Relaxed structures: P63mc AlN(0001)A on Fm-3m HfO2(111)

4 cells of AlN(0001)A on 3 of HfO2(111), with [2-1-10] along [1-21]; the film is strained by −0.5% and −0.5% in the plane and +0.3% along its normal. The learned potential PET-MAD placed the film on the substrate, for up to three pairs of terminations. DFT then relaxed up to 6 Å on each side of the interface, with the rest of the substrate held and the rest of the film rigid, and the same atoms of each slab alone.

The interface (36 Al, 21 Hf, 36 N and 42 O atoms), relaxed in r2SCAN+rVV10:
135
Lattice="0 6.1702 0 -5.3435 -3.0851 0 0 0 56" pbc="T T F"
O -5.342 -1.029 7.098
O -3.56 2.056 7.098
O -1.779 5.141 7.098
Hf -3.565 -0.006 7.896
Hf -1.784 3.079 7.896
Hf -0.003 6.164 7.896
O -5.343 1.027 8.629
O -1.78 1.027 8.629
O -3.561 4.112 8.629
O -3.562 -0.002 10.03
O -1.781 3.083 10.03
O 0 6.168 10.03
Hf -3.568 -2.059 10.772
Hf -1.787 1.026 10.772
Hf -0.006 4.111 10.772
O -3.563 2.055 11.5
O 0 2.055 11.5
O -1.782 5.14 11.5
O -3.562 -2.057 12.967
O -1.781 1.028 12.967
O 0 4.114 12.967
Hf -1.781 -1.028 13.694
Hf -3.562 2.057 13.694
Hf 0 2.057 13.694
O -3.562 0 14.422
O 0 0 14.422
O -1.781 3.085 14.422
O -1.781 -1.028 15.876
O -3.562 2.057 15.876
O 0 2.057 15.876
Hf -3.562 0 16.603
Hf 0 0 16.603
Hf -1.781 3.085 16.603
O -3.562 -2.057 17.33
O -1.781 1.028 17.33
O 0 4.114 17.33
O -3.562 0 18.785
O 0 0 18.785
O -1.781 3.085 18.785
Hf -3.562 -2.057 19.512
Hf -1.781 1.028 19.512
Hf 0 4.114 19.512
O -1.781 -1.028 20.239
O -3.562 2.057 20.239
O 0 2.057 20.239
O -3.537 -2.041 21.678
O -5.331 0.981 21.716
O -1.812 1.068 21.715
Hf -5.338 -1.029 22.413
Hf -3.558 2.064 22.416
Hf -1.776 5.143 22.474
O -5.33 3.092 23.02
O -3.54 -0.062 23.252
O -1.833 3.138 23.265
O -3.638 2.034 24.591
O -0.056 2.009 24.582
O -1.634 -0.938 24.683
Hf -5.165 -2.978 25.246
Hf -3.576 -0.101 25.443
Hf -1.878 3.12 25.466
N -3.34 -1.921 26.437
O -2.694 1.293 26.675
O -0.214 3.166 26.676
O -0.458 5.864 26.933
Al -3.067 -1.752 28.376
Al -2.944 1.352 28.464
Al -0.295 2.962 28.465
Al -0.352 -0.197 28.626
N -2.095 2.929 29.028
N -4.811 -1.697 29.088
N -2.167 -0.23 29.102
N -4.717 1.37 29.117
Al -2.107 2.918 30.947
Al -4.784 -1.706 30.975
Al -2.135 -0.193 30.98
Al -4.759 1.363 30.99
N -3.01 -1.732 31.591
N -0.335 -0.177 31.569
N -2.983 1.373 31.588
N -0.332 2.917 31.584
Al -3.001 -1.718 33.473
Al -0.329 -0.176 33.473
Al -3.001 1.367 33.473
Al -0.329 2.909 33.473
N -4.782 -1.718 34.071
N -2.111 -0.176 34.071
N -4.782 1.367 34.071
N -2.111 2.909 34.071
Al -4.782 -1.719 35.967
Al -2.11 -0.176 35.967
Al -4.782 1.366 35.967
Al -2.11 2.909 35.967
N -3 -1.719 36.564
N -0.329 -0.176 36.564
N -3 1.366 36.564
N -0.329 2.909 36.564
Al -3.001 -1.718 38.46
Al -0.329 -0.176 38.46
Al -3.001 1.367 38.46
Al -0.329 2.909 38.46
N -4.782 -1.718 39.058
N -2.111 -0.176 39.058
N -4.782 1.367 39.058
N -2.111 2.909 39.058
Al -4.782 -1.719 40.954
Al -2.11 -0.176 40.954
Al -4.782 1.366 40.954
Al -2.11 2.909 40.954
N -3 -1.719 41.551
N -0.329 -0.176 41.551
N -3 1.366 41.551
N -0.329 2.909 41.551
Al -3.001 -1.718 43.447
Al -0.329 -0.176 43.447
Al -3.001 1.367 43.447
Al -0.329 2.909 43.447
N -4.782 -1.718 44.045
N -2.111 -0.176 44.045
N -4.782 1.367 44.045
N -2.111 2.909 44.045
Al -4.784 -1.72 45.916
Al -2.126 -0.153 45.941
Al -4.755 1.366 45.941
Al -2.126 2.884 45.941
N -3.027 -1.72 46.524
N -0.318 -0.156 46.525
N -3.002 1.366 46.496
N -0.318 2.887 46.523
Al -0.45 3.115 48.379
Al -2.759 4.447 48.378
Al -0.453 5.78 48.38
Al -3.002 1.363 48.467
N -2.126 -0.157 48.924
N -4.756 1.363 48.922
N -2.124 2.881 48.922

The strained slab of P63mc AlN(0001)A alone (36 Al and 36 N atoms), relaxed in r2SCAN+rVV10:
72
Lattice="0 6.1702 0 -5.3435 -3.0851 0 0 0 35.84" pbc="T T F"
N -3.88 2.921 7.076
Al -3.096 1.563 8.152
Al -3.096 4.28 8.151
Al -0.105 6.006 8.151
N -2.098 -0.164 8.529
Al -0.318 2.921 8.823
N -4.781 -1.689 9.015
N -4.781 1.362 9.015
N -2.079 2.921 9.015
Al -2.099 -0.163 10.638
Al -4.757 -1.729 10.874
Al -4.757 1.403 10.874
Al -2.126 2.922 10.874
N -2.974 -1.679 11.411
N -0.349 -0.163 11.411
N -2.974 1.353 11.412
N -0.318 2.922 11.422
Al -2.989 -1.705 13.311
Al -0.317 -0.163 13.311
Al -2.989 1.38 13.311
Al -0.317 2.922 13.311
N -4.77 -1.705 13.909
N -2.099 -0.163 13.909
N -4.77 1.38 13.909
N -2.099 2.922 13.909
Al -4.77 -1.706 15.805
Al -2.098 -0.163 15.805
Al -4.77 1.379 15.805
Al -2.098 2.922 15.805
N -2.989 -1.706 16.402
N -0.317 -0.163 16.402
N -2.989 1.379 16.402
N -0.317 2.922 16.402
Al -2.989 -1.705 18.298
Al -0.317 -0.163 18.298
Al -2.989 1.38 18.298
Al -0.317 2.922 18.298
N -4.77 -1.705 18.896
N -2.099 -0.163 18.896
N -4.77 1.38 18.896
N -2.099 2.922 18.896
Al -4.77 -1.706 20.792
Al -2.098 -0.163 20.792
Al -4.77 1.379 20.792
Al -2.098 2.922 20.792
N -2.989 -1.706 21.39
N -0.317 -0.163 21.39
N -2.989 1.379 21.39
N -0.317 2.922 21.39
Al -2.989 -1.705 23.286
Al -0.317 -0.163 23.286
Al -2.989 1.38 23.286
Al -0.317 2.922 23.286
N -4.77 -1.705 23.884
N -2.099 -0.163 23.884
N -4.77 1.38 23.884
N -2.099 2.922 23.884
Al -4.772 -1.707 25.755
Al -2.114 -0.14 25.779
Al -4.744 1.379 25.78
Al -2.114 2.897 25.779
N -2.99 1.379 26.335
N -3.015 -1.707 26.362
N -0.306 -0.143 26.364
N -0.306 2.9 26.362
Al -0.438 3.128 28.217
Al -2.747 4.46 28.216
Al -0.441 5.793 28.219
Al -2.99 1.376 28.305
N -2.114 -0.144 28.763
N -4.745 1.376 28.76
N -2.112 2.894 28.76

The interface (36 Al, 21 Hf, 36 N and 42 O atoms), relaxed in r2SCAN+rVV10:
135
Lattice="0 6.1702 0 -5.3435 -3.0851 0 0 0 56" pbc="T T F"
O -5.342 -1.029 6.871
O -3.56 2.056 6.871
O -1.779 5.141 6.871
Hf -3.565 -0.006 7.669
Hf -1.784 3.079 7.669
Hf -0.003 6.164 7.669
O -5.343 1.027 8.402
O -1.78 1.027 8.402
O -3.561 4.112 8.402
O -3.562 -0.002 9.803
O -1.781 3.083 9.803
O 0 6.168 9.803
Hf -3.568 -2.059 10.545
Hf -1.787 1.026 10.545
Hf -0.006 4.111 10.545
O -3.563 2.055 11.273
O 0 2.055 11.273
O -1.782 5.14 11.273
O -3.562 -2.057 12.741
O -1.781 1.028 12.741
O 0 4.114 12.741
Hf -1.781 -1.028 13.468
Hf -3.562 2.057 13.468
Hf 0 2.057 13.468
O -3.562 0 14.195
O 0 0 14.195
O -1.781 3.085 14.195
O -1.781 -1.028 15.649
O -3.562 2.057 15.649
O 0 2.057 15.649
Hf -3.562 0 16.376
Hf 0 0 16.376
Hf -1.781 3.085 16.376
O -3.562 -2.057 17.103
O -1.781 1.028 17.103
O 0 4.114 17.103
O -3.562 0 18.558
O 0 0 18.558
O -1.781 3.085 18.558
Hf -3.562 -2.057 19.285
Hf -1.781 1.028 19.285
Hf 0 4.114 19.285
O -1.781 -1.028 20.012
O -3.562 2.057 20.012
O 0 2.057 20.012
O -3.578 -2.043 21.454
O -5.324 1.035 21.454
O -1.786 1.008 21.454
Hf -3.491 2.084 22.195
Hf -0.06 2.105 22.195
Hf -1.794 5.066 22.195
O -1.782 3.085 22.843
O -3.562 0 22.91
O 0 0 22.863
O -5.204 -1.143 24.433
O -1.752 -0.85 24.433
O -3.732 1.992 24.434
Hf 0 0 24.884
Hf -3.562 -0.001 24.983
O -3.54 -1.822 26.348
O -5.151 0.889 26.349
O -1.996 0.93 26.349
Hf -1.78 3.084 27.172
Al -4.289 -1.594 27.981
Al -1.819 0.166 27.981
Al -4.578 1.425 27.981
N -0.764 1.642 28.481
N -3.538 2.924 28.481
N -1.04 4.686 28.481
N -3.562 -0.001 28.598
Al -3.562 -0.001 30.449
Al -0.854 1.585 30.376
Al -3.542 3.031 30.376
Al -0.946 4.636 30.376
N -4.423 -1.575 31.002
N -1.768 0.039 31.002
N -4.494 1.532 31.002
N -1.781 3.084 31.014
Al -4.45 -1.552 32.891
Al -1.774 0.005 32.891
Al -4.461 1.543 32.891
Al -1.781 3.084 32.895
N -3.562 -0.001 33.504
N -0.89 1.541 33.504
N -3.562 3.084 33.504
N -0.89 4.626 33.504
Al -3.561 -0.002 35.4
Al -0.889 1.541 35.4
Al -3.561 3.083 35.4
Al -0.889 4.626 35.4
N -4.452 -1.545 35.997
N -1.78 -0.002 35.997
N -4.452 1.54 35.997
N -1.78 3.083 35.997
Al -4.452 -1.544 37.893
Al -1.78 -0.001 37.893
Al -4.452 1.541 37.893
Al -1.78 3.084 37.893
N -3.562 -0.001 38.491
N -0.89 1.541 38.491
N -3.562 3.084 38.491
N -0.89 4.626 38.491
Al -3.561 -0.002 40.387
Al -0.889 1.541 40.387
Al -3.561 3.083 40.387
Al -0.889 4.626 40.387
N -4.452 -1.545 40.985
N -1.78 -0.002 40.985
N -4.452 1.54 40.985
N -1.78 3.083 40.985
Al -4.452 -1.544 42.88
Al -1.78 -0.001 42.88
Al -4.452 1.541 42.88
Al -1.78 3.084 42.88
N -3.562 -0.001 43.478
N -0.89 1.541 43.478
N -3.562 3.084 43.478
N -0.89 4.626 43.478
Al -3.562 -0.004 45.354
Al -0.898 1.552 45.374
Al -3.547 3.081 45.373
Al -0.899 4.611 45.373
N -4.457 -1.556 45.917
N -1.771 -0.004 45.917
N -4.458 1.548 45.915
N -1.781 3.082 46.122
Al -4.402 -1.464 47.779
Al -1.879 -0.007 47.78
Al -4.404 1.451 47.778
Al -1.78 3.08 48.142
N -3.564 -0.006 48.306
N -0.828 1.43 48.543
N -3.684 3.078 48.544
N -0.829 4.727 48.544
Al -5.341 3.08 49.389

The strained slab of P63mc AlN(0001)A alone (36 Al and 36 N atoms), relaxed in r2SCAN+rVV10:
72
Lattice="0 6.1702 0 -5.3435 -3.0851 0 0 0 34.56" pbc="T T F"
Al -4.47 -1.581 6.722
Al -1.734 -0.004 6.724
Al -4.472 1.576 6.723
N -3.558 -0.002 6.948
N -0.874 1.518 6.972
N -3.584 3.082 6.972
N -0.875 4.644 6.972
Al -0.909 1.579 8.822
Al -3.513 3.082 8.822
Al -0.909 4.585 8.821
Al -3.558 -0.003 8.938
N -4.449 -1.546 9.45
N -1.776 -0.003 9.449
N -4.449 1.54 9.45
N -1.777 3.082 9.504
Al -4.45 -1.549 11.351
Al -1.771 -0.003 11.351
Al -4.45 1.544 11.351
Al -1.776 3.083 11.365
N -3.557 -0.002 11.96
N -0.886 1.54 11.96
N -3.557 3.083 11.96
N -0.886 4.625 11.96
Al -3.557 -0.003 13.856
Al -0.885 1.539 13.856
Al -3.557 3.082 13.856
Al -0.885 4.625 13.856
N -4.447 -1.546 14.453
N -1.775 -0.003 14.453
N -4.447 1.539 14.453
N -1.775 3.082 14.453
Al -4.447 -1.545 16.349
Al -1.776 -0.003 16.349
Al -4.447 1.54 16.349
Al -1.776 3.082 16.349
N -3.557 -0.002 16.947
N -0.886 1.54 16.947
N -3.557 3.083 16.947
N -0.886 4.625 16.947
Al -3.557 -0.003 18.843
Al -0.885 1.539 18.843
Al -3.557 3.082 18.843
Al -0.885 4.625 18.843
N -4.447 -1.546 19.441
N -1.775 -0.003 19.441
N -4.447 1.539 19.441
N -1.775 3.082 19.441
Al -4.447 -1.545 21.337
Al -1.776 -0.003 21.337
Al -4.447 1.54 21.337
Al -1.776 3.082 21.337
N -3.557 -0.002 21.934
N -0.886 1.54 21.934
N -3.557 3.083 21.934
N -0.886 4.625 21.934
Al -3.558 -0.005 23.81
Al -0.894 1.551 23.83
Al -3.543 3.08 23.829
Al -0.894 4.61 23.829
N -4.452 -1.557 24.373
N -1.766 -0.006 24.373
N -4.454 1.547 24.372
N -1.777 3.081 24.578
Al -4.397 -1.465 26.235
Al -1.875 -0.008 26.236
Al -4.399 1.45 26.234
Al -1.776 3.079 26.599
N -3.559 -0.007 26.762
N -0.824 1.429 26.999
N -3.679 3.077 27
N -0.824 4.726 27
Al -5.336 3.078 27.846
